Relaxed point defects in Ni3Ga (P63/mmc)

Each is one defect in a periodic cell, named by the atoms that it adds and removes. Nearby atoms may have rearranged, and its site needn't be the most stable one. Unless it was free, the lattice is the bulk crystal's, which may come from another functional.

One Ni vacancy (Ga16Ni47, net moment 0.5 μB), relaxed in r2SCAN:
63
Lattice="5.0227 0 8.0754 -5.0227 0 8.0754 -5.0227 -8.7519 0" pbc="T T T"
Ni -5.009 -7.306 3.024
Ga -2.511 -7.248 2.98
Ni -3.745 -5.097 3.01
Ni -1.278 -5.097 3.01
Ni -2.511 -2.947 3.016
Ga -0.004 -2.914 3.034
Ni -1.238 -0.71 3.029
Ni 1.244 -0.706 3.023
Ni -3.78 -8.032 5.043
Ga -5.023 -5.834 5.047
Ni -2.511 -5.815 5.038
Ni -3.746 -3.662 5.049
Ni -1.276 -3.662 5.049
Ga -2.511 -1.465 5.047
Ni 0 -1.436 5.047
Ni -6.266 -8.032 5.051
Ni -5.036 -7.306 7.07
Ga -2.511 -7.284 7.063
Ni 0.013 -7.306 7.07
Ga -7.534 -7.248 7.115
Ni -6.3 -5.097 7.085
Ni -3.755 -5.094 7.073
Ni -1.268 -5.094 7.073
Ni 1.278 -5.097 7.085
Ga -5.027 -2.914 7.06
Ni -2.511 -2.942 7.072
Ga 0.004 -2.914 7.06
Ni 2.511 -2.947 7.079
Ni -3.779 -0.706 7.071
Ni -1.244 -0.706 7.071
Ni 1.238 -0.71 7.065
Ni 3.785 -0.71 7.065
Ni -8.806 -8.046 9.085
Ni -6.262 -8.046 9.085
Ni -3.785 -8.034 9.085
Ni -1.238 -8.034 9.085
Ga -5.071 -5.85 9.085
Ni -2.511 -5.816 9.085
Ga 0.048 -5.85 9.085
Ni -6.305 -3.695 9.085
Ni -3.756 -3.669 9.085
Ni -1.267 -3.669 9.085
Ni 1.282 -3.695 9.085
Ga -2.511 -1.472 9.085
Ga 2.511 -1.468 9.085
Ni -5.03 -1.45 9.085
Ni 0.007 -1.45 9.085
Ni -5.036 -7.306 11.1
Ga -2.511 -7.284 11.106
Ni -3.755 -5.094 11.096
Ni -1.268 -5.094 11.096
Ni -2.511 -2.942 11.098
Ga 0.004 -2.914 11.109
Ni -1.244 -0.706 11.099
Ni 1.238 -0.71 11.104
Ni -6.266 -8.032 13.119
Ni -3.78 -8.032 13.126
Ga -5.023 -5.834 13.123
Ni -2.511 -5.815 13.131
Ni -3.746 -3.662 13.121
Ni -1.276 -3.662 13.121
Ga -2.511 -1.465 13.123
Ni 0 -1.436 13.123

One Ga vacancy (Ga15Ni48, net moment 1.3 μB), relaxed in r2SCAN:
63
Lattice="5.0227 0 8.0754 -5.0227 0 8.0754 -5.0227 -8.7519 0" pbc="T T T"
Ni -5.023 -7.287 3.001
Ga -2.526 -7.277 3.017
Ni -3.788 -5.11 2.996
Ni -1.278 -5.094 3.021
Ni -2.518 -2.951 3.02
Ga 0 -2.909 3.031
Ni -1.238 -0.708 3.025
Ni 1.238 -0.708 3.025
Ni -6.264 -8.033 5.046
Ni -3.782 -8.033 5.046
Ni -2.511 -5.804 5.047
Ni -3.752 -3.667 5.041
Ga -2.511 -1.469 5.047
Ga -5.023 -5.846 5.052
Ni -1.27 -3.667 5.053
Ni 0 -1.439 5.052
Ga -7.549 -7.277 7.077
Ni -5.023 -7.315 7.069
Ga -2.496 -7.277 7.077
Ni 0 -7.287 7.093
Ni -6.3 -5.094 7.073
Ni -3.745 -5.094 7.073
Ni -1.235 -5.11 7.098
Ni 1.235 -5.11 7.098
Ni -2.505 -2.951 7.074
Ni 2.505 -2.951 7.074
Ga -5.023 -2.909 7.063
Ga 0 -2.918 7.076
Ni -3.785 -0.708 7.07
Ni -1.243 -0.713 7.068
Ni 1.243 -0.713 7.068
Ni 3.785 -0.708 7.07
Ni -8.829 -8.007 9.085
Ni -6.269 -8.03 9.085
Ni -3.776 -8.03 9.085
Ni -1.216 -8.007 9.085
Ni -7.575 -5.795 9.085
Ga -5.023 -5.843 9.085
Ni -2.47 -5.795 9.085
Ni -6.296 -3.662 9.085
Ni -3.75 -3.662 9.085
Ni -1.254 -3.696 9.085
Ni 1.254 -3.696 9.085
Ga -2.512 -1.462 9.085
Ga 2.512 -1.462 9.085
Ni -5.023 -1.43 9.085
Ni 0 -1.436 9.085
Ni -5.023 -7.315 11.101
Ga -2.496 -7.277 11.093
Ni -3.745 -5.094 11.096
Ni -1.235 -5.11 11.071
Ni -2.505 -2.951 11.096
Ga 0 -2.918 11.093
Ni -1.243 -0.713 11.101
Ni 1.243 -0.713 11.101
Ni -6.264 -8.033 13.124
Ni -3.782 -8.033 13.124
Ga -5.023 -5.846 13.118
Ni -2.511 -5.804 13.123
Ni -3.752 -3.667 13.129
Ni -1.27 -3.667 13.116
Ga -2.511 -1.469 13.123
Ni 0 -1.439 13.118
